Relaxed structures: P63/mmc Co(10-10) on Pnma Sr2Ge(001)

4 cells of Co(10-10) on 1 of Sr2Ge(001), with [1-210] along [010]; the film is strained by +4.2% and +1.3% in the plane and −3.0% along its normal. The learned potential PET-MAD placed the film on the substrate, for up to three pairs of terminations. DFT then relaxed up to 6 Å on each side of the interface, with the rest of the substrate held and the rest of the film rigid, and the same atoms of each slab alone.

The interface (48 Co, 10 Ge and 20 Sr atoms), relaxed in r2SCAN+rVV10:
78
Lattice="5.1402 0 0 0 8.1103 0 0 0 48" pbc="T T F"
Sr 3.856 3.68 6.585
Sr 1.278 7.034 7.226
Ge 1.282 2.035 7.382
Sr 3.851 1.112 8.983
Ge 3.847 6.03 9.022
Sr 1.282 3.962 9.832
Sr 1.285 7.96 11.272
Ge 3.855 2.056 11.974
Sr 3.855 5.287 12.196
Sr 1.285 2.823 13.701
Ge 1.285 6.054 13.923
Sr 3.855 0.151 14.625
Sr 3.855 4.206 16.057
Ge 1.285 1.999 16.759
Sr 1.285 6.878 16.981
Sr 3.855 1.232 18.486
Ge 3.855 6.111 18.708
Sr 1.285 3.904 19.41
Sr 1.285 7.96 20.842
Ge 3.855 2.056 21.544
Sr 3.855 5.287 21.765
Sr 1.285 2.823 23.271
Ge 1.285 6.054 23.492
Sr 3.854 0.167 24.195
Sr 3.853 4.161 25.51
Ge 1.283 1.884 26.174
Sr 1.282 6.97 26.731
Sr 3.853 1.124 28.245
Ge 3.85 5.889 28.414
Sr 1.28 3.944 28.496
Co 0.022 6.66 30.379
Co 2.53 6.66 30.378
Co 3.845 4.618 30.806
Co 1.275 0.558 30.943
Co 2.569 2.582 30.902
Co 5.12 2.582 30.902
Co 3.844 0.534 31.118
Co 1.275 4.695 31.188
Co 3.844 6.636 32.455
Co 1.275 6.722 32.526
Co 1.274 2.628 32.807
Co 3.844 2.644 32.823
Co 2.55 0.577 33.114
Co 5.138 0.577 33.114
Co 2.589 4.683 33.12
Co 5.1 4.683 33.12
Co 2.565 6.681 34.615
Co 5.124 6.68 34.615
Co 2.557 2.627 34.768
Co 5.132 2.627 34.768
Co 1.274 0.584 35.247
Co 3.844 0.592 35.236
Co 1.274 4.672 35.241
Co 3.844 4.675 35.259
Co 1.274 2.634 36.707
Co 3.844 2.634 36.707
Co 1.274 6.69 36.707
Co 3.844 6.69 36.707
Co 2.559 0.607 37.398
Co 5.129 0.607 37.398
Co 2.559 4.662 37.398
Co 5.129 4.662 37.398
Co 2.559 2.634 38.778
Co 5.129 2.634 38.778
Co 2.559 6.69 38.778
Co 5.129 6.69 38.778
Co 1.274 0.607 39.469
Co 3.844 0.607 39.469
Co 1.274 4.662 39.469
Co 3.844 4.662 39.469
Co 1.274 2.634 40.849
Co 3.844 2.634 40.849
Co 1.274 6.69 40.849
Co 3.844 6.69 40.849
Co 2.559 0.607 41.54
Co 5.129 0.607 41.54
Co 2.559 4.662 41.54
Co 5.129 4.662 41.54

The slab of Pnma Sr2Ge(001) alone (10 Ge and 20 Sr atoms), relaxed in r2SCAN+rVV10:
30
Lattice="5.1402 0 0 0 8.1103 0 0 0 35.84" pbc="T T F"
Sr 3.856 3.68 6.762
Sr 1.278 7.034 7.404
Ge 1.282 2.035 7.559
Sr 3.851 1.112 9.161
Ge 3.847 6.03 9.2
Sr 1.282 3.962 10.01
Sr 1.285 7.96 11.45
Ge 3.855 2.056 12.152
Sr 3.855 5.287 12.374
Sr 1.285 2.823 13.879
Ge 1.285 6.054 14.101
Sr 3.855 0.151 14.803
Sr 3.855 4.206 16.234
Ge 1.285 1.999 16.937
Sr 1.285 6.878 17.158
Sr 3.855 1.232 18.664
Ge 3.855 6.111 18.885
Sr 1.285 3.904 19.588
Sr 1.285 7.96 21.019
Ge 3.855 2.056 21.721
Sr 3.855 5.287 21.943
Sr 1.285 2.823 23.448
Ge 1.285 6.054 23.67
Sr 3.857 0.1 24.363
Sr 3.854 4.114 25.825
Ge 1.282 2.064 26.635
Sr 1.284 6.969 26.672
Ge 3.853 6.029 28.267
Sr 3.853 1.063 28.399
Sr 1.282 4.396 29.072

The strained slab of P63/mmc Co(10-10) alone (48 Co atoms), relaxed in r2SCAN+rVV10:
48
Lattice="5.1402 0 0 0 8.1103 0 0 0 25.6" pbc="T T F"
Co 2.554 2.675 7.413
Co 5.125 2.675 7.413
Co 2.554 6.731 7.413
Co 5.125 6.731 7.413
Co 1.269 0.648 7.88
Co 3.84 0.648 7.88
Co 1.269 4.703 7.88
Co 3.84 4.703 7.88
Co 1.269 2.675 9.385
Co 3.839 2.675 9.385
Co 1.269 6.731 9.385
Co 3.839 6.731 9.385
Co 2.554 0.648 9.945
Co 5.125 0.648 9.945
Co 2.554 4.703 9.945
Co 5.125 4.703 9.945
Co 2.554 2.675 11.455
Co 5.125 2.675 11.455
Co 2.554 6.731 11.455
Co 5.125 6.731 11.455
Co 1.269 0.648 12.053
Co 3.84 0.648 12.053
Co 1.269 4.703 12.053
Co 3.84 4.703 12.053
Co 1.269 2.675 13.49
Co 3.84 2.675 13.49
Co 1.269 6.731 13.49
Co 3.84 6.731 13.49
Co 2.554 0.648 14.181
Co 5.125 0.648 14.181
Co 2.554 4.703 14.181
Co 5.125 4.703 14.181
Co 2.554 2.675 15.561
Co 5.125 2.675 15.561
Co 2.554 6.731 15.561
Co 5.125 6.731 15.561
Co 1.269 0.648 16.252
Co 3.84 0.648 16.252
Co 1.269 4.703 16.252
Co 3.84 4.703 16.252
Co 1.269 2.675 17.632
Co 3.84 2.675 17.632
Co 1.269 6.731 17.632
Co 3.84 6.731 17.632
Co 2.554 0.648 18.323
Co 5.125 0.648 18.323
Co 2.554 4.703 18.323
Co 5.125 4.703 18.323
